Relaxed structures from a DFT study of CoCp2 adsorbed on fluorinated monoclinic HfO2(-111), with 18.3 F per nm²

They can include metastable forms and reference structures, such as a clean host or a free molecule. Learned potentials proposed many of the starting structures, and made any amorphous part.

A slab (C10CoF48H10Hf36O48, net moment 1 μB), relaxed in r2SCAN+rVV10 with the first 48 atoms held:
153
Lattice="11.8704 0 0 -4.9449 11.0328 0 0 0 32" pbc="T T F"
F 9.338 1.95 5.002
F 3.736 5.632 5
F -1.868 9.308 5
F 0.893 5.012 5.549
F 6.496 1.331 5.55
F 7.156 8.689 5.55
F 2.478 2.905 5.79
F 8.741 6.584 5.793
F 3.136 10.257 5.793
F -0.059 2.375 5.91
F 6.208 6.051 5.912
F 0.603 9.726 5.913
F 7.902 3.656 6.112
F 2.297 7.333 6.113
F -3.308 11.009 6.113
F 10.588 0.273 6.436
F 4.982 3.952 6.436
F -0.624 7.63 6.437
O 4.238 0.622 6.831
Hf 9.644 2.478 6.787
O -1.368 4.301 6.831
Hf 4.039 6.155 6.787
O 4.898 7.978 6.832
Hf -1.566 9.832 6.787
Hf 6.326 0.195 7.047
Hf 0.721 3.875 7.045
Hf 6.986 7.552 7.046
Hf 3.796 2.488 7.232
Hf -1.809 6.166 7.234
Hf 4.457 9.844 7.234
F 8.348 0.873 7.5
F 2.743 4.551 7.499
F -2.862 8.229 7.502
Hf 0.484 0.349 7.714
Hf 6.749 4.027 7.713
Hf 1.143 7.705 7.713
F 1.806 2.053 7.871
O 5.873 2.157 7.941
F 8.072 5.729 7.873
O 0.267 5.835 7.941
F 2.467 9.407 7.875
O 6.533 9.512 7.942
O -0.677 2.062 8.205
O 5.588 5.74 8.205
O -0.017 9.419 8.206
O 8.494 3.226 8.455
O 2.889 6.904 8.455
O -2.716 10.583 8.455
O 3.814 2.9 9.167
O -1.799 6.59 9.169
O 4.462 10.271 9.18
O 6.613 0.193 9.514
O 0.998 3.868 9.498
O 7.257 7.557 9.482
O 0.214 0.261 9.82
O 6.485 3.933 9.814
O 0.872 7.615 9.809
Hf 5.509 1.982 10.108
Hf -0.122 5.651 10.099
Hf 6.147 9.337 10.1
O 4.217 0.419 10.287
O -1.39 4.087 10.27
Hf 5.971 5.988 10.294
O 4.866 7.775 10.261
Hf 0.376 9.665 10.296
Hf -0.263 2.306 10.352
Hf 8.542 3.464 10.511
O 4.022 5.367 10.539
Hf 2.928 7.157 10.483
O -1.582 9.043 10.542
Hf -2.686 10.852 10.495
O 9.652 1.679 10.578
Hf 2.75 3.778 10.711
Hf -2.858 7.481 10.711
Hf 8.359 0.116 10.761
O 1.795 1.833 11.047
O 8.019 5.534 11.001
O 2.434 9.18 11.04
O 1.628 5.606 11.319
O -3.989 9.262 11.335
O 7.265 1.911 11.356
O 4.457 2.89 11.622
O -1.194 6.533 11.638
O 5.098 10.201 11.665
O 0.425 9.911 12.35
O -0.179 2.64 12.399
O 6.021 6.3 12.357
O 8.925 3.747 12.597
O 3.298 7.313 12.603
O -2.364 10.949 12.576
O 2.358 3.671 12.818
O -3.245 7.337 12.883
O 3.012 10.956 12.917
F 6.409 3.78 12.981
F 0.76 7.414 13.003
F 0.116 0.09 13.069
Hf 7.75 5.428 13.088
Hf 2.141 9.067 13.151
F 5.557 1.271 13.299
Hf 1.589 1.751 13.263
F -0.104 5.058 13.433
Hf 2.032 5.628 13.528
F 6.192 8.69 13.481
Hf 4.352 3.179 13.621
Hf -1.224 7.026 13.626
Hf -3.602 9.357 13.582
Hf 5.043 10.707 13.643
Hf 7.531 1.982 13.753
O 9.584 1.585 13.904
Hf -0.723 10.734 13.907
Hf -1.366 3.368 14.006
O 4.026 5.179 13.982
Hf 4.897 6.999 14.005
O -1.611 8.93 13.981
F -2.397 5.515 14.366
F 3.937 9.1 14.354
F 6.677 5.992 14.715
F 1.01 9.634 14.719
F 1.923 0.041 14.776
F 0.283 2.225 14.759
F 2.417 7.277 14.78
F 2.885 2.475 14.894
F 8.219 3.514 14.887
F 5.723 2.877 15.059
F 1.62 4.823 15.221
F 7.433 0.863 15.29
F -0.321 6.867 15.321
F 7.984 8.52 15.276
F 5.964 10.523 15.321
F 4.407 0.392 15.67
F -1.188 3.851 15.856
F 4.855 7.191 15.913
H 3.844 4.9 16.278
H 1.716 7.07 16.742
H 2.318 2.863 17.123
H 0.069 5.021 17.216
C 3.8 4.52 17.283
C 2.981 3.449 17.741
C 1.462 6.689 17.718
C 0.586 5.596 17.972
C 4.468 5.087 18.403
H 5.117 5.948 18.362
Co 2.459 5.183 18.647
C 2.004 7.125 18.961
H 2.737 7.907 19.087
C 3.144 3.352 19.153
C 0.586 5.356 19.378
C 4.061 4.366 19.565
H 2.627 2.662 19.802
H 0.053 4.563 19.881
C 1.462 6.3 19.993
H 4.36 4.576 20.58
H 1.706 6.352 21.043

A slab (C10CoF48H10Hf36O48, net moment 1 μB), relaxed in r2SCAN+rVV10 with the first 48 atoms held:
153
Lattice="11.8704 0 0 -4.9449 11.0328 0 0 0 32" pbc="T T F"
F 9.338 1.95 5.002
F 3.736 5.632 5
F -1.868 9.308 5
F 0.893 5.012 5.549
F 6.496 1.331 5.55
F 7.156 8.689 5.55
F 2.478 2.905 5.79
F 8.741 6.584 5.793
F 3.136 10.257 5.793
F -0.059 2.375 5.91
F 6.208 6.051 5.912
F 0.603 9.726 5.913
F 7.902 3.656 6.112
F 2.297 7.333 6.113
F -3.308 11.009 6.113
F 10.588 0.273 6.436
F 4.982 3.952 6.436
F -0.624 7.63 6.437
O 4.238 0.622 6.831
Hf 9.644 2.478 6.787
O -1.368 4.301 6.831
Hf 4.039 6.155 6.787
O 4.898 7.978 6.832
Hf -1.566 9.832 6.787
Hf 6.326 0.195 7.047
Hf 0.721 3.875 7.045
Hf 6.986 7.552 7.046
Hf 3.796 2.488 7.232
Hf -1.809 6.166 7.234
Hf 4.457 9.844 7.234
F 8.348 0.873 7.5
F 2.743 4.551 7.499
F -2.862 8.229 7.502
Hf 0.484 0.349 7.714
Hf 6.749 4.027 7.713
Hf 1.143 7.705 7.713
F 1.806 2.053 7.871
O 5.873 2.157 7.941
F 8.072 5.729 7.873
O 0.267 5.835 7.941
F 2.467 9.407 7.875
O 6.533 9.512 7.942
O -0.677 2.062 8.205
O 5.588 5.74 8.205
O -0.017 9.419 8.206
O 8.494 3.226 8.455
O 2.889 6.904 8.455
O -2.716 10.583 8.455
O 3.814 2.902 9.171
O -1.788 6.608 9.161
O 4.466 10.264 9.196
O 6.622 0.198 9.528
O 0.998 3.885 9.478
O 7.258 7.571 9.497
O 0.207 0.257 9.821
O 6.483 3.918 9.815
O 0.877 7.616 9.819
Hf 5.497 1.975 10.116
Hf -0.114 5.655 10.093
Hf 6.153 9.348 10.139
O -1.41 4.095 10.218
O 4.211 0.424 10.274
Hf -0.29 2.322 10.292
Hf 5.978 5.99 10.266
O 4.874 7.773 10.288
Hf 0.387 9.678 10.331
Hf 8.542 3.462 10.485
O 4.02 5.368 10.498
Hf 2.924 7.154 10.495
Hf -2.675 10.834 10.513
O 9.634 1.674 10.56
O -1.561 9.05 10.557
Hf 2.766 3.804 10.71
Hf -2.845 7.491 10.708
Hf 8.379 0.082 10.784
O 1.758 1.862 10.974
O 8.033 5.523 10.957
O 2.434 9.184 11.048
O 1.629 5.582 11.332
O -3.947 9.283 11.345
O 7.248 1.889 11.385
O 4.466 2.901 11.648
O -1.201 6.493 11.63
O 5.077 10.178 11.724
O -0.234 2.699 12.332
O 5.994 6.152 12.319
O 0.46 10.005 12.376
O 2.612 0.081 12.615
O 8.876 3.701 12.581
O 3.267 7.297 12.586
O -3.253 7.299 12.826
F 0.141 0.134 12.937
O 2.374 3.645 12.851
F 0.728 7.438 12.929
Hf 7.764 5.432 13.038
O 3.044 10.935 12.998
Hf 1.471 1.804 13.059
F 6.427 3.706 13.217
Hf 2.13 9.062 13.159
F 6.269 8.537 13.329
F 5.453 1.365 13.424
F -0.101 5.027 13.432
Hf 7.656 1.925 13.573
Hf 1.971 5.674 13.587
Hf -1.238 7.013 13.61
Hf 4.376 3.329 13.671
Hf -3.606 9.314 13.695
O 9.69 1.534 13.823
O -1.54 8.929 13.782
Hf 5.16 10.655 13.767
O 3.972 5.245 13.927
Hf 4.924 6.988 13.947
Hf -1.385 3.386 14.045
Hf -0.728 10.752 14.074
F 4.038 8.971 14.244
F -2.392 5.46 14.34
F 3.163 1.828 14.387
F 0.331 2.176 14.686
F 6.697 5.97 14.662
F 1.032 9.645 14.743
F 2.322 7.331 14.762
F 8.393 3.371 14.889
F -2.777 10.714 14.95
F 6.701 10.15 14.99
F 7.086 1.217 15.237
F 1.724 4.68 15.196
F -0.246 6.829 15.241
F -3.58 8.107 15.195
F 5.19 3.212 15.392
F 4.87 7.13 15.841
F 4.488 0.173 15.897
F -1.09 3.829 15.863
H 3.245 10.632 15.913
C 4.274 10.791 16.218
H 9.216 2.01 16.487
C 9.62 1.052 16.768
H 4.767 8.76 17.073
C 4.92 9.826 17.1
C 10.682 0.86 17.686
H 6.145 0.08 17.831
C 5.882 10.493 17.898
H -0.623 1.647 18.163
Co 8.922 0.061 18.369
C 6.857 0.101 18.645
H 6.579 10.019 18.571
H 7.297 2.279 18.845
H 2.284 8.98 19.083
C 7.482 1.267 19.173
C 2.497 10.017 19.292
C 8.378 0.874 20.223
C 3.424 10.5 20.284
H 8.995 1.537 20.809
H 4.026 9.883 20.934

A slab (C10CoF48H10Hf36O48, net moment 1 μB), relaxed in r2SCAN+rVV10 with the first 48 atoms held:
153
Lattice="11.8704 0 0 -4.9449 11.0328 0 0 0 32" pbc="T T F"
F 9.338 1.95 5.002
F 3.736 5.632 5
F -1.868 9.308 5
F 0.893 5.012 5.549
F 6.496 1.331 5.55
F 7.156 8.689 5.55
F 2.478 2.905 5.79
F 8.741 6.584 5.793
F 3.136 10.257 5.793
F -0.059 2.375 5.91
F 6.208 6.051 5.912
F 0.603 9.726 5.913
F 7.902 3.656 6.112
F 2.297 7.333 6.113
F -3.308 11.009 6.113
F 10.588 0.273 6.436
F 4.982 3.952 6.436
F -0.624 7.63 6.437
O 4.238 0.622 6.831
Hf 9.644 2.478 6.787
O -1.368 4.301 6.831
Hf 4.039 6.155 6.787
O 4.898 7.978 6.832
Hf -1.566 9.832 6.787
Hf 6.326 0.195 7.047
Hf 0.721 3.875 7.045
Hf 6.986 7.552 7.046
Hf 3.796 2.488 7.232
Hf -1.809 6.166 7.234
Hf 4.457 9.844 7.234
F 8.348 0.873 7.5
F 2.743 4.551 7.499
F -2.862 8.229 7.502
Hf 0.484 0.349 7.714
Hf 6.749 4.027 7.713
Hf 1.143 7.705 7.713
F 1.806 2.053 7.871
O 5.873 2.157 7.941
F 8.072 5.729 7.873
O 0.267 5.835 7.941
F 2.467 9.407 7.875
O 6.533 9.512 7.942
O -0.677 2.062 8.205
O 5.588 5.74 8.205
O -0.017 9.419 8.206
O 8.494 3.226 8.455
O 2.889 6.904 8.455
O -2.716 10.583 8.455
O 3.805 2.914 9.169
O -1.802 6.59 9.179
O 4.475 10.266 9.167
O 6.603 0.195 9.501
O 0.997 3.872 9.489
O 7.274 7.55 9.512
O 0.222 0.257 9.815
O 6.479 3.943 9.809
O 0.874 7.615 9.819
Hf 5.487 1.977 10.099
Hf -0.111 5.655 10.1
Hf 6.155 9.341 10.111
O 4.214 0.411 10.265
Hf -0.29 2.308 10.304
O -1.393 4.097 10.264
Hf 5.983 5.99 10.3
O 4.871 7.773 10.265
Hf 0.4 9.663 10.342
O 9.632 1.695 10.548
Hf 8.534 3.487 10.488
Hf 2.922 7.171 10.493
Hf -2.666 10.825 10.498
O 4.03 5.361 10.561
O -1.561 9.034 10.58
Hf 8.359 0.108 10.72
Hf 2.749 3.792 10.724
Hf -2.851 7.463 10.751
O 1.76 1.843 11.026
O 8.036 5.51 11.046
O 2.456 9.19 11.038
O 7.238 1.942 11.319
O 1.622 5.579 11.336
O -3.954 9.265 11.357
O 4.407 2.84 11.638
O 5.107 10.232 11.626
O -1.163 6.522 11.659
O -0.233 2.614 12.367
O 6.053 6.31 12.35
O 0.488 10.008 12.382
O 2.64 0.02 12.595
O 8.907 3.66 12.605
O 3.249 7.283 12.572
O 7.951 0.014 12.823
O 2.361 3.651 12.904
O -3.231 7.298 12.917
F 0.101 0.095 13.006
F 6.346 3.786 12.953
F 0.786 7.457 13.037
Hf 1.474 1.726 13.129
Hf 7.747 5.407 13.173
Hf 2.254 9.11 13.244
F 5.528 1.396 13.429
F 6.222 8.711 13.408
Hf 7.633 1.998 13.539
F -0.06 5.027 13.474
Hf 4.385 3.367 13.623
Hf 2.016 5.686 13.581
Hf -1.201 7.044 13.633
Hf -3.617 9.37 13.639
Hf 4.973 10.573 13.65
Hf 4.891 7.095 13.906
O -1.603 8.959 13.924
O 9.61 1.547 13.976
Hf -1.358 3.347 14.005
O 4.011 5.279 13.957
Hf -0.679 10.744 13.978
F 3.25 1.805 14.333
F -2.314 5.45 14.35
F 0.42 2.368 14.732
F 6.624 6.028 14.724
F 0.939 9.583 14.735
F 7.952 3.682 14.755
F 2.566 7.41 14.77
F -3.146 10.977 14.818
F 3.486 9.835 14.897
F 7.243 1.192 15.238
F 6.125 10.429 15.222
F 5.285 3.2 15.306
F 1.746 4.859 15.28
F -0.262 6.858 15.3
F 8.037 8.389 15.263
F 5.008 7.725 15.713
F 4.353 0.095 15.85
F -1.434 3.552 15.898
H 9.367 1.097 16.346
H 1.705 10.562 16.605
H 3.479 8.572 17.024
C 9.56 1.008 17.4
H 6.056 10.348 17.504
C 1.988 10.152 17.559
C 2.925 9.103 17.786
C 10.421 0.062 18.025
H 8.174 2.532 18.239
C 8.916 1.768 18.413
Co 3.563 10.829 18.646
C 1.557 10.644 18.823
H 5.822 0.436 18.97
C 3.074 8.949 19.196
C 10.31 0.24 19.436
C 9.379 1.296 19.677
H 3.749 8.264 19.685
C 2.23 9.902 19.84
H 5.862 10.682 20.189
H 9.051 1.644 20.645
H 2.149 10.062 20.904

A slab (C10CoF48H10Hf36O48, net moment 1 μB), relaxed in r2SCAN+rVV10 with the first 48 atoms held:
153
Lattice="11.8704 0 0 -4.9449 11.0328 0 0 0 32" pbc="T T F"
F 9.338 1.95 5.002
F 3.736 5.632 5
F -1.868 9.308 5
F 0.893 5.012 5.549
F 6.496 1.331 5.55
F 7.156 8.689 5.55
F 2.478 2.905 5.79
F 8.741 6.584 5.793
F 3.136 10.257 5.793
F -0.059 2.375 5.91
F 6.208 6.051 5.912
F 0.603 9.726 5.913
F 7.902 3.656 6.112
F 2.297 7.333 6.113
F -3.308 11.009 6.113
F 10.588 0.273 6.436
F 4.982 3.952 6.436
F -0.624 7.63 6.437
O 4.238 0.622 6.831
Hf 9.644 2.478 6.787
O -1.368 4.301 6.831
Hf 4.039 6.155 6.787
O 4.898 7.978 6.832
Hf -1.566 9.832 6.787
Hf 6.326 0.195 7.047
Hf 0.721 3.875 7.045
Hf 6.986 7.552 7.046
Hf 3.796 2.488 7.232
Hf -1.809 6.166 7.234
Hf 4.457 9.844 7.234
F 8.348 0.873 7.5
F 2.743 4.551 7.499
F -2.862 8.229 7.502
Hf 0.484 0.349 7.714
Hf 6.749 4.027 7.713
Hf 1.143 7.705 7.713
F 1.806 2.053 7.871
O 5.873 2.157 7.941
F 8.072 5.729 7.873
O 0.267 5.835 7.941
F 2.467 9.407 7.875
O 6.533 9.512 7.942
O -0.677 2.062 8.205
O 5.588 5.74 8.205
O -0.017 9.419 8.206
O 8.494 3.226 8.455
O 2.889 6.904 8.455
O -2.716 10.583 8.455
O 3.814 2.902 9.171
O -1.788 6.608 9.161
O 4.466 10.264 9.196
O 6.622 0.198 9.528
O 0.998 3.886 9.478
O 7.258 7.571 9.497
O 0.208 0.257 9.821
O 6.483 3.918 9.815
O 0.877 7.616 9.819
Hf 5.497 1.975 10.117
Hf -0.114 5.655 10.093
Hf 6.153 9.348 10.139
O -1.41 4.095 10.218
O 4.211 0.424 10.274
Hf -0.29 2.322 10.292
Hf 5.978 5.99 10.266
O 4.874 7.773 10.288
Hf 0.387 9.678 10.33
Hf 8.542 3.462 10.485
O 4.02 5.368 10.498
Hf 2.924 7.154 10.495
Hf -2.675 10.834 10.513
O 9.634 1.674 10.56
O -1.561 9.05 10.557
Hf 2.767 3.803 10.71
Hf -2.845 7.491 10.708
Hf 8.379 0.083 10.784
O 1.758 1.862 10.974
O 8.033 5.523 10.957
O 2.434 9.184 11.048
O 1.629 5.582 11.332
O -3.947 9.283 11.346
O 7.248 1.889 11.386
O 4.466 2.901 11.648
O -1.201 6.493 11.63
O 5.077 10.178 11.724
O -0.234 2.699 12.332
O 5.994 6.153 12.32
O 0.46 10.005 12.376
O 2.612 0.081 12.614
O 8.876 3.701 12.581
O 3.268 7.298 12.586
O -3.253 7.299 12.826
F 0.141 0.133 12.938
O 2.374 3.645 12.852
F 0.728 7.438 12.929
Hf 7.764 5.432 13.038
O 3.044 10.935 12.997
Hf 1.471 1.803 13.059
F 6.427 3.706 13.217
Hf 2.13 9.062 13.159
F 6.269 8.537 13.329
F 5.454 1.365 13.424
F -0.101 5.026 13.432
Hf 7.656 1.925 13.573
Hf 1.971 5.674 13.588
Hf -1.237 7.013 13.61
Hf 4.376 3.329 13.671
Hf -3.606 9.314 13.696
O 9.69 1.534 13.823
O -1.541 8.929 13.782
Hf 5.16 10.655 13.768
O 3.972 5.245 13.928
Hf 4.924 6.988 13.948
Hf -1.385 3.386 14.046
Hf -0.728 10.752 14.074
F 4.038 8.972 14.244
F -2.392 5.461 14.34
F 3.163 1.828 14.387
F 0.331 2.177 14.686
F 6.697 5.97 14.663
F 1.033 9.645 14.743
F 2.323 7.331 14.763
F 8.392 3.373 14.888
F -2.779 10.715 14.949
F 6.7 10.149 14.991
F 7.086 1.216 15.237
F 1.723 4.679 15.197
F -0.245 6.828 15.241
F -3.58 8.107 15.195
F 5.191 3.213 15.392
F 4.871 7.133 15.842
F 4.487 0.17 15.897
F -1.091 3.83 15.863
H 3.247 10.63 15.914
C 4.274 10.792 16.219
H 9.213 2.011 16.484
C 9.618 1.055 16.767
H 4.769 8.764 17.08
C 4.921 9.83 17.105
C 10.679 0.867 17.688
H 1.199 10.968 17.834
C 5.879 10.5 17.904
H -0.629 1.656 18.164
Co 8.918 0.067 18.369
C 6.853 0.029 18.644
H 6.577 10.029 18.579
H 7.193 2.23 18.733
C 7.423 1.246 19.112
H 2.378 8.951 19.188
C 2.544 10.006 19.345
C 8.337 0.945 20.178
C 3.443 10.577 20.314
H 8.923 1.664 20.729
H 4.07 10.023 20.995
